Relaxed structures: Ti4Ag3

Films of Ti4Ag3 with (110) faces were cut to different thicknesses. Each has the bulk's composition, and bare surfaces. Indices refer to the conventional cell of the ordered crystal (I4/mmm). On the cubic axes of the simpler crystal in which Ti and Ag aren't told apart, (110) is of the type {100}. The in-plane lattice was held at the bulk's, and all atoms relaxed.

Ti4Ag3 (I4/mmm), relaxed in PBEsol:
{"group": "I4/mmm", "cell": {"a": 2.871, "c": 28.182}, "sites": [["Ag", "2a", 0, 0, 0], ["Ag", "4e", 0, 0, 0.2865], ["Ti", "4e", 0, 0, 0.1402], ["Ti", "4e", 0, 0, 0.4264]]}

Ti4Ag3 (I4/mmm), relaxed in r2SCAN+rVV10:
{"group": "I4/mmm", "cell": {"a": 2.891, "c": 28.292}, "sites": [["Ag", "2a", 0, 0, 0], ["Ag", "4e", 0, 0, 0.2864], ["Ti", "4e", 0, 0, 0.14], ["Ti", "4e", 0, 0, 0.4266]]}

The (110) surface of Ti4Ag3 (I4/mmm), 4.1 Å film, relaxed in r2SCAN:
14
Lattice="4.1027 0 0 -2.0513 14.2267 0 0 0 15.03" pbc="T T F"
Ag 0 6.111 6.5
Ag 2.051 8.115 6.5
Ag 2.051 0 6.563
Ti 0 2.103 6.625
Ti 2.051 4.075 6.599
Ti 0 10.152 6.599
Ti 2.051 12.123 6.625
Ti 2.051 2.103 8.405
Ti 0 4.075 8.431
Ti 2.051 10.152 8.431
Ti 0 12.123 8.405
Ag 0 0 8.467
Ag 2.051 6.111 8.53
Ag 0 8.115 8.53

The (110) surface of Ti4Ag3 (I4/mmm), 4.1 Å film, relaxed in PBEsol:
14
Lattice="4.0606 0 0 -2.0303 14.091 0 0 0 15.03" pbc="T T F"
Ag 0 6.05 6.513
Ag 2.03 8.041 6.513
Ag 2.03 0 6.568
Ti 0 2.088 6.628
Ti 2.03 4.038 6.598
Ti 0 10.053 6.598
Ti 2.03 12.003 6.628
Ti 2.03 2.088 8.402
Ti 0 4.038 8.432
Ti 2.03 10.053 8.432
Ti 0 12.003 8.402
Ag 0 0 8.462
Ag 2.03 6.05 8.517
Ag 0 8.041 8.517

The (110) surface of Ti4Ag3 (I4/mmm), 4.1 Å film, relaxed in r2SCAN+rVV10:
14
Lattice="4.088 0 0 -2.044 14.1465 0 0 0 15.03" pbc="T T F"
Ag 0 6.081 6.498
Ag 2.044 8.066 6.498
Ag 2.044 0 6.566
Ti 0 2.095 6.622
Ti 2.044 4.062 6.595
Ti 0 10.085 6.595
Ti 2.044 12.052 6.622
Ti 2.044 2.095 8.408
Ti 0 4.062 8.435
Ti 2.044 10.085 8.435
Ti 0 12.052 8.408
Ag 0 0 8.464
Ag 2.044 6.081 8.532
Ag 0 8.066 8.532

The (110) surface of Ti4Ag3 (I4/mmm), 6.1 Å film, relaxed in r2SCAN:
21
Lattice="4.1027 0 0 -2.0513 14.2267 0 0 0 17.0601" pbc="T T F"
Ag 2.051 0 6.537
Ag 0 6.077 6.461
Ag 2.051 8.15 6.461
Ti 0 2.087 6.621
Ti 2.051 4.062 6.633
Ti 0 10.165 6.633
Ti 2.051 12.14 6.621
Ag 0 0 8.53
Ti 2.051 2.106 8.53
Ti 0 4.047 8.53
Ag 2.051 6.146 8.53
Ag 0 8.081 8.53
Ti 2.051 10.18 8.53
Ti 0 12.12 8.53
Ti 0 2.087 10.439
Ti 2.051 4.062 10.427
Ti 0 10.165 10.427
Ti 2.051 12.14 10.439
Ag 2.051 0 10.523
Ag 0 6.077 10.599
Ag 2.051 8.15 10.599

The (110) surface of Ti4Ag3 (I4/mmm), 6.1 Å film, relaxed in PBEsol:
21
Lattice="4.0606 0 0 -2.0303 14.091 0 0 0 17.0601" pbc="T T F"
Ag 2.03 0 6.549
Ag 0 6.024 6.482
Ag 2.03 8.067 6.482
Ti 0 2.071 6.641
Ti 2.03 4.032 6.648
Ti 0 10.059 6.648
Ti 2.03 12.02 6.641
Ag 0 0 8.53
Ti 2.03 2.078 8.53
Ti 0 4.023 8.53
Ag 2.03 6.088 8.53
Ag 0 8.003 8.53
Ti 2.03 10.068 8.53
Ti 0 12.013 8.53
Ti 0 2.071 10.419
Ti 2.03 4.032 10.412
Ti 0 10.059 10.412
Ti 2.03 12.02 10.419
Ag 2.03 0 10.511
Ag 0 6.024 10.578
Ag 2.03 8.067 10.578

The (110) surface of Ti4Ag3 (I4/mmm), 6.1 Å film, relaxed in r2SCAN+rVV10:
21
Lattice="4.088 0 0 -2.044 14.1465 0 0 0 17.0601" pbc="T T F"
Ag 2.044 0 6.545
Ag 0 6.047 6.468
Ag 2.044 8.099 6.468
Ti 0 2.074 6.61
Ti 2.044 4.044 6.623
Ti 0 10.102 6.623
Ti 2.044 12.073 6.61
Ag 0 0 8.53
Ti 2.044 2.093 8.53
Ti 0 4.027 8.53
Ag 2.044 6.111 8.53
Ag 0 8.036 8.53
Ti 2.044 10.12 8.53
Ti 0 12.053 8.53
Ti 0 2.074 10.45
Ti 2.044 4.044 10.437
Ti 0 10.102 10.437
Ti 2.044 12.073 10.45
Ag 2.044 0 10.515
Ag 0 6.047 10.592
Ag 2.044 8.099 10.592

The (110) surface of Ti4Ag3 (I4/mmm), 8.1 Å film, relaxed in r2SCAN:
28
Lattice="4.1027 0 0 -2.0513 14.2267 0 0 0 19.0901" pbc="T T F"
Ag 2.051 0 6.539
Ag 0 6.072 6.475
Ag 2.051 8.154 6.475
Ti 0 2.068 6.568
Ti 2.051 4.045 6.587
Ti 0 10.181 6.587
Ti 2.051 12.158 6.568
Ag 0 0 8.522
Ti 2.051 2.104 8.488
Ti 0 4.003 8.507
Ag 2.051 6.098 8.513
Ag 0 8.129 8.513
Ti 2.051 10.223 8.507
Ti 0 12.123 8.488
Ag 2.051 0 10.569
Ti 0 2.104 10.602
Ti 2.051 4.003 10.583
Ag 0 6.098 10.577
Ag 2.051 8.129 10.577
Ti 0 10.223 10.583
Ti 2.051 12.123 10.602
Ti 2.051 2.068 12.522
Ti 0 4.045 12.503
Ti 2.051 10.181 12.503
Ti 0 12.158 12.522
Ag 0 0 12.551
Ag 2.051 6.072 12.615
Ag 0 8.154 12.615

The (110) surface of Ti4Ag3 (I4/mmm), 8.1 Å film, relaxed in PBEsol:
28
Lattice="4.0606 0 0 -2.0303 14.091 0 0 0 19.0901" pbc="T T F"
Ag 0 6.021 6.508
Ag 2.03 8.07 6.508
Ag 2.03 0 6.563
Ti 0 2.053 6.588
Ti 2.03 4.014 6.606
Ti 0 10.077 6.606
Ti 2.03 12.038 6.588
Ag 0 0 8.534
Ti 2.03 2.083 8.493
Ti 0 3.971 8.513
Ag 2.03 6.038 8.526
Ag 0 8.053 8.526
Ti 2.03 10.12 8.513
Ti 0 12.009 8.493
Ag 2.03 0 10.556
Ti 0 2.083 10.597
Ti 2.03 3.971 10.577
Ag 0 6.038 10.564
Ag 2.03 8.053 10.564
Ti 0 10.12 10.577
Ti 2.03 12.009 10.597
Ag 0 0 12.527
Ti 2.03 2.053 12.502
Ti 0 4.014 12.484
Ti 2.03 10.077 12.484
Ti 0 12.038 12.502
Ag 2.03 6.021 12.582
Ag 0 8.07 12.582

The (110) surface of Ti4Ag3 (I4/mmm), 8.1 Å film, relaxed in r2SCAN+rVV10:
28
Lattice="4.088 0 0 -2.044 14.1465 0 0 0 19.0901" pbc="T T F"
Ag 2.044 0 6.548
Ag 0 6.046 6.487
Ag 2.044 8.101 6.487
Ti 0 2.055 6.561
Ti 2.044 4.032 6.584
Ti 0 10.114 6.584
Ti 2.044 12.091 6.561
Ag 0 0 8.527
Ti 2.044 2.09 8.487
Ti 0 3.983 8.508
Ag 2.044 6.064 8.521
Ag 0 8.082 8.521
Ti 2.044 10.163 8.508
Ti 0 12.057 8.487
Ag 2.044 0 10.563
Ti 0 2.09 10.604
Ti 2.044 3.983 10.582
Ag 0 6.064 10.569
Ag 2.044 8.082 10.569
Ti 0 10.163 10.582
Ti 2.044 12.057 10.604
Ag 0 0 12.543
Ti 2.044 2.055 12.529
Ti 0 4.032 12.506
Ti 2.044 10.114 12.506
Ti 0 12.091 12.529
Ag 2.044 6.046 12.603
Ag 0 8.101 12.603

The (110) surface of Ti4Ag3 (I4/mmm), 10.2 Å film, relaxed in r2SCAN:
35
Lattice="4.1027 0 0 -2.0513 14.2267 0 0 0 21.1202" pbc="T T F"
Ag 2.051 0 6.54
Ag 0 6.066 6.478
Ag 2.051 8.16 6.478
Ti 0 2.066 6.569
Ti 2.051 4.034 6.575
Ti 0 10.193 6.575
Ti 2.051 12.161 6.569
Ag 0 0 8.525
Ti 2.051 2.108 8.485
Ti 0 4.003 8.499
Ag 2.051 6.103 8.507
Ag 0 8.124 8.507
Ti 2.051 10.224 8.499
Ti 0 12.119 8.485
Ag 2.051 0 10.56
Ti 0 2.111 10.56
Ti 2.051 4 10.56
Ag 0 6.071 10.56
Ag 2.051 8.156 10.56
Ti 0 10.226 10.56
Ti 2.051 12.115 10.56
Ag 0 0 12.595
Ti 2.051 2.108 12.635
Ti 0 4.003 12.622
Ag 2.051 6.103 12.613
Ag 0 8.124 12.613
Ti 2.051 10.224 12.622
Ti 0 12.119 12.635
Ti 2.051 4.034 14.545
Ti 0 10.193 14.545
Ag 2.051 0 14.581
Ti 0 2.066 14.551
Ag 0 6.066 14.642
Ag 2.051 8.16 14.642
Ti 2.051 12.161 14.551

The (110) surface of Ti4Ag3 (I4/mmm), 10.2 Å film, relaxed in PBEsol:
35
Lattice="4.0606 0 0 -2.0303 14.091 0 0 0 21.1202" pbc="T T F"
Ag 0 6.014 6.519
Ag 2.03 8.077 6.519
Ag 2.03 0 6.572
Ti 0 2.051 6.602
Ti 2.03 4.006 6.608
Ti 0 10.085 6.608
Ti 2.03 12.04 6.602
Ag 0 0 8.548
Ti 2.03 2.084 8.503
Ti 0 3.975 8.517
Ag 2.03 6.045 8.53
Ag 0 8.046 8.53
Ti 2.03 10.116 8.517
Ti 0 12.007 8.503
Ag 2.03 0 10.56
Ti 0 2.09 10.56
Ti 2.03 3.969 10.56
Ag 0 6.013 10.56
Ag 2.03 8.078 10.56
Ti 0 10.122 10.56
Ti 2.03 12.001 10.56
Ag 0 0 12.572
Ti 2.03 2.084 12.617
Ti 0 3.975 12.603
Ag 2.03 6.045 12.59
Ag 0 8.046 12.59
Ti 2.03 10.116 12.603
Ti 0 12.007 12.617
Ag 2.03 0 14.548
Ti 0 2.051 14.518
Ti 2.03 4.006 14.512
Ti 0 10.085 14.512
Ti 2.03 12.04 14.518
Ag 0 6.014 14.601
Ag 2.03 8.077 14.601

The (110) surface of Ti4Ag3 (I4/mmm), 10.2 Å film, relaxed in r2SCAN+rVV10:
35
Lattice="4.088 0 0 -2.044 14.1465 0 0 0 21.1202" pbc="T T F"
Ag 2.044 0 6.548
Ag 0 6.041 6.493
Ag 2.044 8.105 6.493
Ti 0 2.055 6.563
Ti 2.044 4.025 6.576
Ti 0 10.122 6.576
Ti 2.044 12.091 6.563
Ag 0 0 8.531
Ti 2.044 2.092 8.484
Ti 0 3.984 8.502
Ag 2.044 6.07 8.521
Ag 0 8.076 8.521
Ti 2.044 10.163 8.502
Ti 0 12.054 8.484
Ag 2.044 0 10.56
Ti 0 2.092 10.56
Ti 2.044 3.979 10.56
Ag 0 6.037 10.56
Ag 2.044 8.109 10.56
Ti 0 10.168 10.56
Ti 2.044 12.054 10.56
Ag 0 0 12.59
Ti 2.044 2.092 12.636
Ti 0 3.984 12.618
Ag 2.044 6.07 12.599
Ag 0 8.076 12.599
Ti 2.044 10.163 12.618
Ti 0 12.054 12.636
Ti 2.044 4.025 14.544
Ti 0 10.122 14.544
Ag 2.044 0 14.572
Ti 0 2.055 14.558
Ag 0 6.041 14.627
Ag 2.044 8.105 14.627
Ti 2.044 12.091 14.558
